Relaxed structures from a DFT study of these cases:
- MoCl5 adsorbed on a full inhibitor layer of methanethiol (bound by MeSH → CH3S* + ½ H2; 7.8 per nm²) on bare Mo(110)
- the reaction MoCl5 → MoCl4* + Cl* at a full inhibitor layer of methanethiol (bound by MeSH → CH3S* + ½ H2; 7.8 per nm²) on bare Mo(110)
- the reaction [CH3S]* + MoCl5 → Cl* + [CH3S]MoCl4 at a full inhibitor layer of methanethiol (bound by MeSH → CH3S* + ½ H2; 7.8 per nm²) on bare Mo(110)
- MoCl5 adsorbed on a full inhibitor layer of methanethiol (bound by MeSH → CH3S* + ½ H2; 7.8 per nm²), less one molecule per cell, on bare Mo(110)
- the reaction MoCl5 → MoCl4* + Cl* at a full inhibitor layer of methanethiol (bound by MeSH → CH3S* + ½ H2; 7.8 per nm²), less one molecule per cell, on bare Mo(110)

They can include metastable forms and reference structures, such as a clean host or a free molecule. Learned potentials proposed many of the starting structures, and made any amorphous part.

A slab (C11H33Mo88S11), relaxed in r2SCAN+rVV10 with the first 44 atoms held:
143
Lattice="12.9631 0 0 -6.1003 11.8623 0 0 0 25" pbc="T T F"
Mo 6.482 0 6
Mo 9.15 0.539 6
Mo 11.819 1.078 6
Mo 1.525 1.618 6
Mo 4.194 2.157 6
Mo 6.863 2.696 6
Mo 9.532 3.235 6
Mo -0.762 3.774 6
Mo 1.906 4.314 6
Mo 4.575 4.853 6
Mo 7.244 5.392 6
Mo -3.05 5.931 6
Mo -0.381 6.47 6
Mo 2.288 7.01 6
Mo 4.957 7.549 6
Mo 7.625 8.088 6
Mo -2.669 8.627 6
Mo 0 9.166 6
Mo 2.669 9.706 6
Mo 5.338 10.245 6
Mo -4.957 10.784 6
Mo -2.288 11.323 6
Mo 0 0 8.223
Mo 2.669 0.539 8.223
Mo 5.338 1.078 8.223
Mo 8.007 1.618 8.223
Mo 10.676 2.157 8.223
Mo 0.381 2.696 8.223
Mo 3.05 3.235 8.223
Mo 5.719 3.774 8.223
Mo 8.388 4.314 8.223
Mo -1.906 4.853 8.223
Mo 0.763 5.392 8.223
Mo 3.431 5.931 8.223
Mo 6.1 6.47 8.223
Mo 8.769 7.01 8.223
Mo -1.525 7.549 8.223
Mo 1.144 8.088 8.223
Mo 3.813 8.627 8.223
Mo 6.482 9.166 8.223
Mo -3.813 9.706 8.223
Mo -1.144 10.245 8.223
Mo 1.525 10.784 8.223
Mo 4.194 11.323 8.223
Mo 11.828 1.051 10.419
Mo 4.183 2.161 10.441
Mo 9.521 3.228 10.424
Mo 1.891 4.331 10.411
Mo 4.614 4.846 10.437
Mo 2.325 6.995 10.429
Mo 4.969 7.537 10.439
Mo 7.62 8.084 10.444
Mo -0.004 9.17 10.416
Mo 5.302 10.254 10.416
Mo 6.511 0 10.481
Mo 9.139 0.551 10.507
Mo 1.522 1.616 10.457
Mo 6.855 2.662 10.467
Mo -0.765 3.736 10.457
Mo 7.243 5.423 10.466
Mo -3.009 5.929 10.453
Mo -0.367 6.481 10.498
Mo -2.679 8.584 10.469
Mo 2.664 9.685 10.48
Mo -4.932 10.774 10.453
Mo -2.304 11.359 10.461
Mo 3.009 3.232 12.534
Mo 8.349 4.318 12.515
Mo 6.461 9.188 12.532
Mo -1.234 10.241 12.492
Mo 0.41 2.687 12.6
Mo 5.705 3.834 12.643
Mo -1.888 4.85 12.649
Mo 0.705 5.262 12.619
Mo 3.441 5.978 12.56
Mo 4.197 11.284 12.645
Mo 6.813 11.847 12.557
Mo 10.707 2.144 12.693
Mo -1.465 7.621 12.719
Mo 1.267 8.015 12.69
Mo 3.839 8.688 12.656
Mo -3.853 9.744 12.671
Mo 1.436 10.745 12.698
Mo 2.679 0.473 12.788
Mo 5.352 1.145 12.778
Mo 8.05 1.659 12.75
Mo 6.094 6.441 12.778
Mo 8.845 7 12.775
S 7.282 7.901 14.347
S -0.096 9.123 14.301
S 12.256 1.367 14.443
S 3.758 1.988 14.376
S 9.268 3.078 14.362
S 1.945 6.352 14.363
S 6.948 0.449 14.465
S -2.481 6.328 14.466
S 3.664 10.05 14.74
S 5.417 5.052 14.756
S -4.079 10.965 14.791
H 5.997 10.248 15.468
H -1.759 11.131 15.533
H 7.729 5.137 15.576
H 0.37 3.169 15.707
C 0.133 2.125 15.912
C 6.777 4.79 15.978
C 5.027 10.247 15.963
C -2.68 10.738 15.965
H 1.037 1.534 16.052
C 9.758 2.944 16.135
C 0.35 9.068 16.088
H -2.564 9.67 16.145
C 3.945 2.137 16.192
H 6.838 3.717 16.161
C 2.277 6.256 16.162
C 7.407 7.945 16.17
H 1.384 9.406 16.158
C 7.253 0.659 16.259
H 10.004 1.905 16.342
H 10.637 3.575 16.261
H 2.926 5.393 16.306
C -2.212 6.603 16.266
H 4.378 3.123 16.365
H 0.251 8.043 16.431
H 7.708 8.956 16.444
H 8.253 0.27 16.452
H 7.182 1.712 16.523
H -1.196 6.277 16.486
H 2.795 7.17 16.456
H 8.144 7.215 16.489
H -2.341 7.656 16.509
H 4.884 11.205 16.467
H 4.598 1.351 16.561
H 6.426 7.706 16.577
H -0.324 9.72 16.64
H 2.96 2.068 16.651
H 1.342 6.14 16.71
H 4.958 9.439 16.692
H 6.516 0.077 16.812
H -0.522 2.029 16.779
H 8.942 3.294 16.765
H -2.923 5.992 16.823
H 6.532 5.306 16.908
H -2.918 11.244 16.903

A slab (C11H33Mo88S11), relaxed in r2SCAN+rVV10 with the first 44 atoms held:
143
Lattice="12.9631 0 0 -6.1003 11.8623 0 0 0 25" pbc="T T F"
Mo 6.482 0 6
Mo 9.15 0.539 6
Mo 11.819 1.078 6
Mo 1.525 1.618 6
Mo 4.194 2.157 6
Mo 6.863 2.696 6
Mo 9.532 3.235 6
Mo -0.762 3.774 6
Mo 1.906 4.314 6
Mo 4.575 4.853 6
Mo 7.244 5.392 6
Mo -3.05 5.931 6
Mo -0.381 6.47 6
Mo 2.288 7.01 6
Mo 4.957 7.549 6
Mo 7.625 8.088 6
Mo -2.669 8.627 6
Mo 0 9.166 6
Mo 2.669 9.706 6
Mo 5.338 10.245 6
Mo -4.957 10.784 6
Mo -2.288 11.323 6
Mo 0 0 8.223
Mo 2.669 0.539 8.223
Mo 5.338 1.078 8.223
Mo 8.007 1.618 8.223
Mo 10.676 2.157 8.223
Mo 0.381 2.696 8.223
Mo 3.05 3.235 8.223
Mo 5.719 3.774 8.223
Mo 8.388 4.314 8.223
Mo -1.906 4.853 8.223
Mo 0.763 5.392 8.223
Mo 3.431 5.931 8.223
Mo 6.1 6.47 8.223
Mo 8.769 7.01 8.223
Mo -1.525 7.549 8.223
Mo 1.144 8.088 8.223
Mo 3.813 8.627 8.223
Mo 6.482 9.166 8.223
Mo -3.813 9.706 8.223
Mo -1.144 10.245 8.223
Mo 1.525 10.784 8.223
Mo 4.194 11.323 8.223
Mo 11.818 1.056 10.428
Mo 1.522 1.621 10.392
Mo 4.184 2.152 10.429
Mo 6.869 2.682 10.446
Mo 9.547 3.229 10.441
Mo 1.895 4.346 10.438
Mo 4.619 4.854 10.43
Mo 7.245 5.422 10.421
Mo -3.008 5.92 10.449
Mo 2.317 6.982 10.402
Mo 7.627 8.08 10.422
Mo 5.29 10.254 10.402
Mo -2.329 11.362 10.447
Mo 9.111 0.531 10.47
Mo -0.758 3.779 10.472
Mo 4.955 7.512 10.466
Mo -2.668 8.634 10.542
Mo 0.01 9.181 10.454
Mo 2.668 9.695 10.471
Mo -4.951 10.807 10.475
Mo 0.391 11.842 10.494
Mo -0.392 6.449 10.561
Mo 3.022 3.251 12.478
Mo 8.377 4.259 12.495
Mo 6.398 9.233 12.494
Mo 12.946 0.03 12.559
Mo 5.31 1.19 12.59
Mo 10.651 2.018 12.569
Mo 0.352 2.618 12.575
Mo 5.73 3.789 12.603
Mo 1.361 7.974 12.601
Mo 3.852 8.662 12.646
Mo 4.207 11.294 12.646
Mo 0.827 5.327 12.736
Mo 6.208 6.509 12.707
Mo 8.918 6.835 12.692
Mo -1.401 7.666 12.68
Mo -4.002 9.592 12.689
Mo -1.412 10.495 12.709
Mo 1.415 10.831 12.714
Mo 2.608 0.585 12.834
Mo 8.006 1.635 12.76
Mo 3.544 5.926 12.768
Mo -1.98 4.737 13.028
S 0.037 9.244 14.087
S 7.52 8.053 14.238
S 3.896 2.108 14.337
S 9.388 3.216 14.367
S -0.199 3.937 14.443
S 1.996 6.573 14.435
S 5.156 5.301 14.497
S -2.426 6.534 14.493
S -2.996 10.808 14.471
S 3.84 9.985 14.72
S 7.192 0.468 14.753
H 6.19 10.242 15.369
H 9.377 0.761 15.843
C 0.25 9.311 15.894
C 5.234 10.231 15.895
C 8.739 3.667 16.047
H 8.622 4.75 16.035
H 7.765 3.191 16.143
H 5.044 7.083 16.131
C 7.843 8.019 16.052
H 1.31 9.152 16.09
C 8.387 0.449 16.171
C 3.919 2.314 16.173
C -0.086 3.601 16.234
C 5.272 6.019 16.194
H -0.043 10.31 16.213
C 1.985 6.37 16.258
C -2.092 6.592 16.3
H 8.169 7.015 16.313
H -4.338 8.743 16.252
C -2.865 10.79 16.299
H -0.786 2.789 16.436
H 0.931 3.273 16.444
H 3.951 3.385 16.372
H -1.019 6.466 16.425
H -0.364 8.548 16.365
H 5.077 11.199 16.374
H 2.279 5.347 16.485
H 4.814 1.829 16.565
H 3.013 1.871 16.585
H 6.284 5.855 16.556
H 0.983 6.567 16.631
H 6.937 8.284 16.588
H -2.536 9.806 16.632
H 2.337 11.3 16.571
H -2.125 11.535 16.584
H 2.688 7.084 16.686
H -2.408 7.552 16.706
H 5.208 9.449 16.658
H -3.841 11.036 16.721
H 9.423 3.341 16.833
H -0.338 4.481 16.824
H 4.565 5.512 16.85
H -2.621 5.781 16.799
H 7.998 1.128 16.93

A slab (C11Cl5H33Mo89S11, net moment 2.4 μB), relaxed in r2SCAN+rVV10 with the first 44 atoms held:
149
Lattice="12.9631 0 0 -6.1003 11.8623 0 0 0 27.5" pbc="T T F"
Mo 6.482 0 6
Mo 9.15 0.539 6
Mo 11.819 1.078 6
Mo 1.525 1.618 6
Mo 4.194 2.157 6
Mo 6.863 2.696 6
Mo 9.532 3.235 6
Mo -0.762 3.774 6
Mo 1.906 4.314 6
Mo 4.575 4.853 6
Mo 7.244 5.392 6
Mo -3.05 5.931 6
Mo -0.381 6.47 6
Mo 2.288 7.01 6
Mo 4.957 7.549 6
Mo 7.625 8.088 6
Mo -2.669 8.627 6
Mo 0 9.166 6
Mo 2.669 9.706 6
Mo 5.338 10.245 6
Mo -4.957 10.784 6
Mo -2.288 11.323 6
Mo 0 0 8.223
Mo 2.669 0.539 8.223
Mo 5.338 1.078 8.223
Mo 8.007 1.618 8.223
Mo 10.676 2.157 8.223
Mo 0.381 2.696 8.223
Mo 3.05 3.235 8.223
Mo 5.719 3.774 8.223
Mo 8.388 4.314 8.223
Mo -1.906 4.853 8.223
Mo 0.763 5.392 8.223
Mo 3.431 5.931 8.223
Mo 6.1 6.47 8.223
Mo 8.769 7.01 8.223
Mo -1.525 7.549 8.223
Mo 1.144 8.088 8.223
Mo 3.813 8.627 8.223
Mo 6.482 9.166 8.223
Mo -3.813 9.706 8.223
Mo -1.144 10.245 8.223
Mo 1.525 10.784 8.223
Mo 4.194 11.323 8.223
Mo 1.507 1.642 10.44
Mo 4.158 2.152 10.426
Mo 6.872 2.632 10.425
Mo 9.561 3.25 10.42
Mo 4.591 4.834 10.387
Mo 7.216 5.424 10.361
Mo 2.305 6.978 10.387
Mo 7.592 8.063 10.393
Mo -4.982 10.808 10.449
Mo -2.306 11.389 10.448
Mo 9.132 0.495 10.543
Mo 11.804 1.073 10.473
Mo -0.764 3.794 10.473
Mo 1.905 4.328 10.487
Mo -3.039 5.954 10.459
Mo 4.967 7.533 10.475
Mo -2.646 8.636 10.457
Mo 0.014 9.208 10.474
Mo 2.686 9.686 10.478
Mo 5.328 10.261 10.461
Mo 0.395 11.851 10.499
Mo -0.4 6.438 10.552
Mo 8.344 4.327 12.41
Mo 5.727 3.799 12.477
Mo -3.892 9.592 12.47
Mo 0.089 0.041 12.605
Mo 10.76 2.093 12.598
Mo 3.033 3.191 12.558
Mo 8.797 6.952 12.594
Mo -1.447 7.667 12.649
Mo 1.297 7.877 12.576
Mo 3.871 8.631 12.58
Mo 8.047 1.768 12.688
Mo 0.353 2.655 12.665
Mo 3.48 5.913 12.715
Mo 6.125 6.451 12.696
Mo 6.532 9.107 12.729
Mo -1.378 10.466 12.675
Mo 4.188 11.305 12.741
Mo 2.625 0.542 12.81
Mo 5.329 1.182 12.783
Mo 0.752 5.234 12.766
Mo 1.528 10.645 12.891
Mo -2.045 4.784 13.005
S -0.019 9.17 14.107
S 4.985 5.007 14.348
S 6.991 0.584 14.424
S 9.104 3.459 14.439
S 1.998 6.543 14.406
S -2.667 6.642 14.433
S -3.066 10.624 14.412
S 3.772 1.84 14.507
S 3.256 9.904 14.547
S 7.111 7.616 14.57
Cl 6.63 10.61 14.63
S -0.429 4.238 14.706
Cl 10.634 0.92 14.83
Mo -0.255 2.02 15.71
H 7.148 3.52 15.744
H 7.844 5.149 15.659
H -0.384 6.401 15.735
C 8.065 4.095 15.82
H 5.089 7.841 15.889
C -0.029 9.303 15.924
H -3.992 9.097 15.985
H 4.622 0.293 16.133
C 4.706 4.74 16.134
C -0.307 5.391 16.123
C 6.147 7.795 16.133
C -3.497 10.056 16.097
C 7.284 0.88 16.205
C 3.95 1.145 16.208
H 3.777 4.175 16.222
C -3.016 6.702 16.232
C 2.363 6.833 16.172
H 3.271 7.428 16.208
H -0.566 10.217 16.167
H 8.312 1.227 16.321
H 8.937 7.091 16.343
H 1.003 9.376 16.259
C 3.664 10.269 16.306
H -0.527 8.442 16.364
H 4.74 10.401 16.399
H 6.585 1.638 16.546
H 5.543 4.166 16.523
H -4.191 10.782 16.523
H 2.971 0.864 16.582
H 0.636 5.189 16.607
H 10.01 5.691 16.622
H 1.535 7.37 16.622
H 6.465 8.728 16.601
H 3.172 11.187 16.609
H 4.641 5.688 16.656
H 2.494 5.876 16.668
H -2.301 7.348 16.735
H -2.6 9.973 16.707
H 4.363 1.92 16.85
Cl 1.618 3.027 16.831
H 8.581 3.907 16.762
H -1.103 5.129 16.809
H 6.373 6.954 16.786
H 1.017 11.819 16.757
H 3.321 9.434 16.917
Cl 0.037 0.211 17.294
Cl 11.078 2.86 17.285

A slab (C11Cl5H33Mo89S11, net moment 2.4 μB), relaxed in r2SCAN+rVV10 with the first 44 atoms held:
149
Lattice="12.9631 0 0 -6.1003 11.8623 0 0 0 27.5" pbc="T T F"
Mo 6.482 0 6
Mo 9.15 0.539 6
Mo 11.819 1.078 6
Mo 1.525 1.618 6
Mo 4.194 2.157 6
Mo 6.863 2.696 6
Mo 9.532 3.235 6
Mo -0.762 3.774 6
Mo 1.906 4.314 6
Mo 4.575 4.853 6
Mo 7.244 5.392 6
Mo -3.05 5.931 6
Mo -0.381 6.47 6
Mo 2.288 7.01 6
Mo 4.957 7.549 6
Mo 7.625 8.088 6
Mo -2.669 8.627 6
Mo 0 9.166 6
Mo 2.669 9.706 6
Mo 5.338 10.245 6
Mo -4.957 10.784 6
Mo -2.288 11.323 6
Mo 0 0 8.223
Mo 2.669 0.539 8.223
Mo 5.338 1.078 8.223
Mo 8.007 1.618 8.223
Mo 10.676 2.157 8.223
Mo 0.381 2.696 8.223
Mo 3.05 3.235 8.223
Mo 5.719 3.774 8.223
Mo 8.388 4.314 8.223
Mo -1.906 4.853 8.223
Mo 0.763 5.392 8.223
Mo 3.431 5.931 8.223
Mo 6.1 6.47 8.223
Mo 8.769 7.01 8.223
Mo -1.525 7.549 8.223
Mo 1.144 8.088 8.223
Mo 3.813 8.627 8.223
Mo 6.482 9.166 8.223
Mo -3.813 9.706 8.223
Mo -1.144 10.245 8.223
Mo 1.525 10.784 8.223
Mo 4.194 11.323 8.223
Mo 1.507 1.642 10.441
Mo 4.158 2.152 10.426
Mo 6.872 2.632 10.425
Mo 9.561 3.249 10.421
Mo 4.591 4.834 10.388
Mo 7.216 5.424 10.36
Mo 2.304 6.978 10.387
Mo 7.592 8.062 10.393
Mo -4.982 10.808 10.449
Mo -2.306 11.389 10.448
Mo 9.132 0.495 10.543
Mo 11.804 1.072 10.474
Mo -0.764 3.794 10.472
Mo 1.905 4.328 10.487
Mo -3.04 5.954 10.458
Mo 4.968 7.533 10.476
Mo -2.645 8.636 10.456
Mo 0.014 9.208 10.475
Mo 2.685 9.686 10.478
Mo 5.329 10.26 10.462
Mo 0.395 11.851 10.499
Mo -0.399 6.438 10.552
Mo 8.343 4.327 12.41
Mo 5.727 3.799 12.477
Mo -3.893 9.591 12.469
Mo 0.089 0.043 12.608
Mo 10.759 2.093 12.598
Mo 3.033 3.191 12.558
Mo 8.798 6.951 12.588
Mo -1.448 7.666 12.65
Mo 1.296 7.876 12.577
Mo 3.87 8.63 12.579
Mo 8.046 1.769 12.687
Mo 0.353 2.654 12.664
Mo 3.48 5.913 12.715
Mo 6.126 6.452 12.699
Mo 6.534 9.105 12.73
Mo -1.378 10.464 12.674
Mo 4.187 11.305 12.741
Mo 2.625 0.54 12.81
Mo 5.328 1.181 12.782
Mo 0.752 5.235 12.767
Mo 1.527 10.645 12.892
Mo -2.047 4.787 13.005
S -0.02 9.169 14.108
S 4.985 5.006 14.348
S 6.99 0.585 14.424
S 9.103 3.464 14.441
S 1.997 6.542 14.406
S -2.674 6.645 14.432
S -3.067 10.623 14.412
S 3.772 1.839 14.506
S 3.254 9.903 14.545
S 7.104 7.617 14.581
Cl 6.624 10.61 14.627
S -0.431 4.239 14.704
Cl 10.628 0.919 14.828
Mo -0.257 2.018 15.705
H 7.147 3.535 15.746
H 7.848 5.16 15.658
H -0.387 6.401 15.735
C 8.066 4.106 15.821
H 5.062 7.844 15.869
C -0.028 9.305 15.926
H -4.039 9.116 15.977
H 4.62 0.29 16.132
C 4.701 4.739 16.134
C -0.314 5.389 16.121
C 6.117 7.805 16.128
C -3.506 10.055 16.095
C 7.279 0.889 16.204
C 3.951 1.144 16.208
H 3.773 4.171 16.218
C -3.016 6.716 16.232
C 2.355 6.829 16.174
H 3.262 7.425 16.217
H -0.571 10.215 16.168
H 8.309 1.227 16.322
H 8.939 7.111 16.343
H 1.004 9.384 16.259
C 3.656 10.272 16.305
H -0.52 8.44 16.368
H 4.73 10.424 16.4
H 6.586 1.656 16.536
H 5.538 4.166 16.524
H -4.168 10.801 16.535
H 2.972 0.867 16.584
H 0.626 5.185 16.611
H 10.004 5.706 16.627
H 1.524 7.364 16.622
H 6.424 8.742 16.594
H 3.146 11.18 16.609
H 4.633 5.686 16.655
H 2.485 5.871 16.669
H -2.296 7.36 16.73
H -2.607 9.929 16.694
H 4.368 1.918 16.848
Cl 1.614 3.025 16.827
H 8.581 3.917 16.763
H -1.114 5.128 16.801
H 6.337 6.969 16.791
H 1.001 11.834 16.762
H 3.327 9.431 16.914
Cl 0.035 0.213 17.293
Cl 11.076 2.858 17.279
